Relaxed structures: Ba(110) on TaC(001) (rock salt structure)

The metal film is strained to fit the substrate, and the learned potential PET-MAD placed it. DFT then relaxed the substrate's upper half and the film's two nearest planes, with the rest of the film rigid.

The strained film alone (24 Ba atoms), relaxed in r2SCAN+rVV10:
24
Lattice="3.1496 9.4489 0 -9.4489 6.2993 0 0 0 31.4481" pbc="T T F"
Ba -0.563 0.652 15.392
Ba -3.2 4.323 15.376
Ba 1.003 5.374 15.368
Ba -5.822 7.997 15.381
Ba -1.617 9.048 15.381
Ba -4.246 12.71 15.39
Ba 0.252 3.006 18.844
Ba -2.381 6.677 18.842
Ba 1.821 7.723 18.848
Ba -0.795 11.4 18.848
Ba -6.578 5.622 18.851
Ba -4.996 10.344 18.857
Ba -0.518 0.631 22.418
Ba -3.143 4.305 22.418
Ba 1.056 5.355 22.418
Ba -5.768 7.98 22.418
Ba -1.568 9.03 22.418
Ba -4.193 12.704 22.418
Ba 0.269 2.993 25.96
Ba -6.555 5.618 25.96
Ba -2.356 6.668 25.96
Ba 1.844 7.717 25.96
Ba -4.98 10.342 25.96
Ba -0.781 11.392 25.96

The substrate's slab alone (44 C and 44 Ta atoms), relaxed in r2SCAN+rVV10:
88
Lattice="3.1496 9.4489 0 -9.4489 6.2993 0 0 0 31.4481" pbc="T T F"
C -1.576 1.574 5.5
C -4.726 4.724 5.5
C -1.576 4.723 5.5
C 1.574 4.723 5.5
C -7.875 7.873 5.5
C -4.726 7.873 5.5
C -1.576 7.873 5.5
C 1.574 7.873 5.5
C -4.726 11.023 5.5
C -1.576 11.023 5.5
C -4.726 14.173 5.5
Ta -3.15 3.149 5.703
Ta -0.001 3.149 5.703
Ta -6.3 6.298 5.703
Ta -3.15 6.298 5.703
Ta -0.001 6.298 5.703
Ta -6.3 9.448 5.703
Ta -3.15 9.448 5.703
Ta -0.001 9.448 5.703
Ta 3.149 9.448 5.703
Ta -6.3 12.598 5.703
Ta -3.15 12.598 5.703
C 0 0 7.799
Ta -1.575 1.575 7.799
C -3.15 3.15 7.799
C 0 3.15 7.799
Ta -4.724 4.724 7.799
Ta -1.575 4.724 7.799
Ta 1.575 4.724 7.799
C -6.299 6.299 7.799
C -3.15 6.299 7.799
C 0 6.299 7.799
Ta -7.874 7.874 7.799
Ta -4.724 7.874 7.799
Ta -1.575 7.874 7.799
Ta 1.575 7.874 7.799
C -6.299 9.449 7.799
C -3.15 9.449 7.799
C 0 9.449 7.799
Ta -4.724 11.024 7.799
Ta -1.575 11.024 7.799
C -6.299 12.599 7.799
C -3.15 12.599 7.799
Ta -4.724 14.173 7.799
Ta -0.001 0.001 9.936
Ta -3.15 3.151 9.936
Ta -0.001 3.151 9.936
Ta -6.3 6.3 9.936
Ta -3.15 6.3 9.936
Ta -0.001 6.3 9.936
Ta -6.3 9.45 9.936
Ta -3.15 9.45 9.936
Ta -0.001 9.45 9.936
Ta -6.3 12.6 9.936
Ta -3.15 12.6 9.936
C -1.575 1.576 10.064
C -4.725 4.726 10.064
C -1.575 4.726 10.064
C 1.574 4.726 10.064
C -7.875 7.875 10.064
C -4.725 7.875 10.064
C -1.575 7.875 10.064
C 1.574 7.875 10.064
C -4.725 11.025 10.064
C -1.575 11.025 10.064
C -4.725 14.175 10.064
Ta -1.575 1.576 12.107
Ta -4.725 4.725 12.107
Ta -1.575 4.726 12.107
Ta 1.574 4.726 12.107
Ta -7.875 7.875 12.107
Ta -4.725 7.875 12.107
Ta -1.575 7.875 12.107
Ta 1.574 7.875 12.107
Ta -4.725 11.025 12.107
Ta -1.575 11.025 12.107
Ta -4.725 14.175 12.107
C -0.001 0.001 12.296
C -3.15 3.151 12.296
C -0.001 3.151 12.296
C -6.3 6.3 12.296
C -3.15 6.3 12.296
C -0.001 6.3 12.296
C -6.3 9.45 12.296
C -3.15 9.45 12.296
C -0.001 9.45 12.296
C -6.3 12.6 12.296
C -3.15 12.6 12.296

The strained film alone (24 Ba atoms), relaxed in r2SCAN+rVV10:
24
Lattice="3.1496 9.4489 0 -9.4489 6.2993 0 0 0 31.4481" pbc="T T F"
Ba -0.506 0.609 14.51
Ba -3.13 4.284 14.51
Ba 1.069 5.334 14.51
Ba -5.755 7.958 14.51
Ba -1.555 9.008 14.51
Ba -4.18 12.683 14.51
Ba 0.263 2.973 17.997
Ba -6.562 5.598 17.997
Ba -2.362 6.648 17.997
Ba 1.837 7.698 17.997
Ba -4.987 10.322 17.997
Ba -0.787 11.372 17.997
Ba -0.52 0.616 21.562
Ba -3.145 4.29 21.562
Ba 1.055 5.34 21.562
Ba -5.77 7.965 21.562
Ba -1.57 9.015 21.562
Ba -4.195 12.69 21.562
Ba 0.267 2.978 25.104
Ba -6.557 5.603 25.104
Ba -2.358 6.653 25.104
Ba 1.842 7.703 25.104
Ba -4.982 10.327 25.104
Ba -0.783 11.377 25.104
